Hexagonal Na2LiNbO4 from first principles

This crystal was derived from Na2CuNbO4 (P-6m2; itself a randomly generated crystal) by replacing Cu by Li.

How was it computed?
The geometry is from PBE (VASP, 520 eV cutoff) under symmetry constraints. Values from the machine-learned potential MACE-MPA-0 follow a separate relaxation.

Computing times, on virtual CPUs of a shared server
Method | k-points | One run
PBE (VASP) | 12×12×4 | 4.4 min on 1 CPU
MACE-MPA-0 | n/a | under 1 s on 1 CPU
One run is the wall time to compute the 8-atom cell from scratch, at fixed geometry with those k-points, plus any analysis of its bands, orbitals and charges, which differs between methods.

A machine-learned potential finds that this structure, once disturbed, distorts and gains at least 188 meV per atom. The density of states is a broadened average over interpolated bands, and can be 20% or more from the value at the Fermi level itself. The orbitals' densities at the program's own Fermi level add up to more than the PBE density of states. Two such values in three are over 10% too low, and some by half.

What does the calculation predict?
Property | PBE | MACE-MPA-0
Formation energy (eV/atom) | −1.865 | −1.967
Volume per atom (Å³) | 12.98 | 12.86
Density of states at E_F (states/eV per atom) | 0.46 | n/a

It has no band gap in PBE, and the states at the Fermi level are mainly O p.

What is known of its stability?
At 0 K, MACE-MPA-0 finds it unstable, with imaginary vibration at the zone centre (down to 80i cm⁻¹).

Where are the atoms?
The crystal is hexagonal (P-6m2). Its primitive cell in extended XYZ format, in Å:
8
Lattice="3.5145 0 0 -1.7572 3.0436 0 0 0 9.7074" pbc="T T T"
O 1.757 1.015 4.854
O 0 0 7.836
O 0 2.029 0
O 0 0 1.872
Na 0 2.029 3.038
Na 0 2.029 6.669
Li 0 0 4.854
Nb 0 0 0